Relaxed surfaces of Tl2NbTa3O11 (C2/c)

Miller indices refer to the conventional cell with roughly a = 11.2 Å, b = 6.2 Å, c = 13.0 Å, beta = 106.7°. A slab's termination, or an adsorbate's site, needn't be the most stable one. Unless it was free, the lattice is the bulk crystal's, which may come from another functional.

A (31-3) slab (8 Nb, 88 O, 24 Ta and 16 Tl atoms), relaxed in r2SCAN with the first 56 atoms held:
136
Lattice="10.8871 0 0 -3.7964 13.977 0 0 0 27.0161" pbc="T T F"
O -0.501 13.513 11.333
O -3.191 13.458 11.401
Ta 5.526 6.425 11.49
Ta 2.04 6.313 11.702
Ta 8.963 6.298 11.736
O 6.112 11.13 11.748
Tl 1.999 2.417 12.005
O 0.116 6.176 12.013
Tl 0.103 9.406 12.004
Nb 9.247 2.623 12.088
O 5.88 8.266 12.069
Nb 7.349 9.611 12.088
O -2.069 10.957 12.107
Tl 5.607 2.829 12.171
Tl 3.707 9.817 12.172
O 3.695 13.047 12.164
O 8.585 8.093 12.428
Ta 5.734 12.925 12.441
Ta 1.771 12.91 12.474
Ta -1.715 12.797 12.687
O 4.311 5.71 12.843
O 7.001 5.765 12.775
O 9.533 0.847 12.932
O 2.21 7.774 12.994
O -0.176 3.462 13.13
O 1.978 5.064 13.338
O 0.095 12.057 13.33
O 5.114 0.554 13.481
O 8.022 3.237 13.535
O 9.244 5.711 13.686
O 7.362 12.704 13.678
O 2.425 0.329 13.887
O 7.13 9.993 14.022
O 3.603 2.944 14.084
O 2.339 12.003 14.241
O 5.029 12.058 14.173
Ta 0.168 4.97 14.33
Ta 7.569 4.858 14.542
Ta 3.605 4.843 14.575
O 0.755 9.674 14.588
Tl 7.529 0.962 14.845
Tl 5.632 7.951 14.844
Nb 3.889 1.168 14.928
O 5.645 4.721 14.853
O 0.522 6.811 14.909
Nb 1.991 8.156 14.928
O 3.46 9.502 14.947
Tl 0.25 1.374 15.011
Tl -1.65 8.362 15.012
O -1.663 11.592 15.003
O 3.227 6.638 15.268
Ta 0.377 11.47 15.281
Ta 7.3 11.454 15.314
Ta 3.814 11.342 15.526
O 1.643 4.31 15.615
O -1.046 4.255 15.683
O 3.907 9.262 6.84
Tl -0.979 10.805 6.945
Tl 5.998 2.782 7.16
O 0.395 6.676 7.619
O 7.909 6.311 7.796
Tl 9.63 4.625 7.945
O 3.713 3.798 8.044
O 3.477 6.645 7.996
O -1.599 8.748 8.133
O 6.814 13.718 8.234
Ta 4.114 8.405 8.333
O 0.952 9.689 8.412
O 4.743 1.263 8.523
O 7.678 1.259 8.531
O 5.975 8.226 8.504
Tl 5.93 11.379 8.668
O 0.442 12.347 8.667
Ta 0.123 7.915 8.829
Ta 7.826 7.714 8.92
O 3.237 12.481 8.988
Nb 3.681 5.128 9.158
O 2.083 0.666 9.325
Nb 2 11.122 9.285
Ta 3.906 0.033 9.487
O 3.368 9.787 9.523
Ta 0.221 0.488 9.77
Ta 7.48 0.288 9.972
O -1.288 7.084 9.986
O 5.319 4.984 10.122
O 1.379 7.443 10.209
O 7.63 9.359 10.25
O -0.47 2.118 10.503
O 2.374 4.758 10.529
O 7.303 6.619 10.527
O 5.455 13.57 10.473
O 5.598 0.111 10.724
O 3.842 7.039 10.695
O 1.612 11.431 11.083
O 7.717 1.78 11.223
O 8.94 4.401 11.29
O 0.4 13.366 15.726
O 5.419 2.011 15.793
O 7.727 6.337 15.933
O 7.538 3.679 16.292
O 5.497 10.729 16.322
O 2.719 1.673 16.513
O 3.885 4.198 16.543
O 2.037 11.149 16.489
O 6.966 13.009 16.487
O 1.71 8.409 16.766
O 7.961 10.325 16.807
O 4.02 12.784 16.894
Ta 5.656 3.503 17.044
O -0.259 10.683 17.03
Ta 2.027 3.302 17.246
Ta 9.231 3.757 17.529
O 5.972 7.981 17.493
O 0.166 3.125 17.691
Nb 7.34 6.646 17.731
Nb 5.658 12.64 17.858
O 6.102 5.287 18.028
Ta 1.514 10.053 18.097
Ta -1.671 9.853 18.187
O 8.898 5.421 18.35
Tl 3.41 6.389 18.348
O 5.458 2.532 18.486
O 8.393 2.527 18.493
O 3.365 9.542 18.512
O 8.387 8.079 18.605
Ta 5.226 9.363 18.683
O 2.526 4.05 18.782
O 0.051 9.019 18.883
O 5.863 11.122 19.02
O 5.627 13.969 18.972
Tl -0.29 13.142 19.072
O 1.43 11.457 19.22
O -1.943 11.092 19.397
Tl 7.138 1.009 19.856
Tl -0.569 6.962 20.071
O 5.432 8.506 20.177
